Relaxed structures: BaTiO3/SrHfO3 on KNbO3(001)

Each layer is strained to the substrate's lattice, and an alloy is one ordered cell. In a superlattice, the layers' middles were held while the interfaces relaxed.

A superlattice of the two layers (Ba11Hf13O72Sr13Ti11), relaxed in r2SCAN:
120
Lattice="5.652 0 0 0 5.652 0 0 -0.0415 49.1295" pbc="T T T"
Ba 2.826 0.018 1.995
O 2.816 2.807 2.017
Ba 5.65 2.849 1.995
O 0.011 5.638 1.991
Ti 0.002 0.105 3.955
O 1.397 1.358 3.987
O 4.262 1.363 3.98
Ti 2.824 2.931 4.01
O 1.431 4.182 3.988
O 4.213 4.187 3.981
Ba 2.827 0.019 6.001
O 2.827 2.812 5.992
Ba 5.651 2.843 6.001
O 5.651 5.638 6
Ti 0 0 7.985
O 1.413 1.413 7.985
O 4.239 1.413 7.985
Ti 2.826 2.826 7.985
O 1.413 4.239 7.985
O 4.239 4.239 7.985
O 0 0 9.981
Ba 2.826 0 9.981
Ba 0 2.826 9.981
O 2.826 2.826 9.981
Ti 0 0 11.977
O 1.413 1.413 11.977
O 4.239 1.413 11.977
Ti 2.826 2.826 11.977
O 1.413 4.239 11.977
O 4.239 4.239 11.977
O 0 0 13.973
Ba 2.826 0 13.973
Ba 0 2.826 13.973
O 2.826 2.826 13.973
Ti 5.555 -0.001 15.976
O 1.469 1.433 15.977
O 4.297 1.393 15.979
Ti 2.727 2.826 15.976
O 1.47 4.22 15.975
O 4.298 4.256 15.978
O 0.009 -0.005 17.974
Ba 2.831 0 17.97
Ba 0.003 2.826 17.971
O 2.826 2.826 17.972
Ti 0.106 0.003 19.981
O 1.391 1.368 19.995
O 4.196 1.431 19.975
Ti 2.93 2.828 19.981
O 4.168 4.24 19.991
O 1.37 4.255 20
Sr 2.876 0.007 21.875
O 5.592 0.004 21.935
Ba 0.025 2.831 21.93
O 2.824 2.799 21.937
O 3.924 1.095 24.047
O 1.739 4.562 23.959
Hf 0.007 -0.002 24.062
O 1.109 1.714 24.138
Hf 2.827 2.825 24.062
O 4.54 3.936 24.159
Sr 2.816 -0.003 26.115
O 2.771 2.841 26.145
O 0.06 5.617 26.144
Sr 0.012 2.831 26.167
Hf 5.651 -0.009 28.232
O 4.574 1.739 28.189
Hf 2.827 2.821 28.232
O 3.9 4.571 28.194
O 1.746 1.072 28.258
O 1.078 3.896 28.292
Sr 2.838 -0.006 30.315
O 5.579 -0.007 30.321
O 2.904 2.804 30.321
Sr 5.633 2.814 30.323
Hf 0 -0.016 32.408
O 1.078 1.732 32.358
Hf 2.826 2.81 32.408
O 1.748 4.558 32.358
O 3.904 1.062 32.458
O 4.574 3.888 32.458
O 0.081 -0.019 34.498
Sr 2.808 -0.019 34.498
Sr 0.018 2.807 34.498
O 2.745 2.807 34.498
O 4.574 1.726 36.538
O 3.904 4.552 36.538
Hf 0 -0.022 36.589
O 1.748 1.056 36.639
Hf 2.826 2.804 36.589
O 1.078 3.882 36.639
Sr 2.844 -0.026 38.679
O 5.571 -0.026 38.679
O 2.907 2.8 38.679
Sr 5.634 2.8 38.679
O 1.078 1.718 40.721
O 1.747 4.545 40.72
Hf -0.001 -0.03 40.768
O 3.904 1.048 40.818
Hf 2.826 2.797 40.764
O 4.575 3.874 40.816
O 0.072 -0.032 42.863
Sr 2.811 -0.036 42.859
Sr 0.015 2.79 42.859
O 2.752 2.797 42.852
Hf 0.001 -0.038 44.949
O 4.579 1.714 44.91
Hf 2.824 2.788 44.934
O 3.9 4.543 44.912
O 1.754 1.032 44.99
O 1.068 3.86 44.992
O 2.881 2.794 47.002
O 5.604 -0.033 47.052
Sr 5.641 2.779 47.071
Sr 2.83 5.605 47.071
Ti 5.645 -0.038 48.996
O 4.222 1.273 49.027
O 1.314 1.389 48.984
O 4.339 4.182 49.027
O 1.429 4.298 48.984
Hf 2.824 2.788 49.054
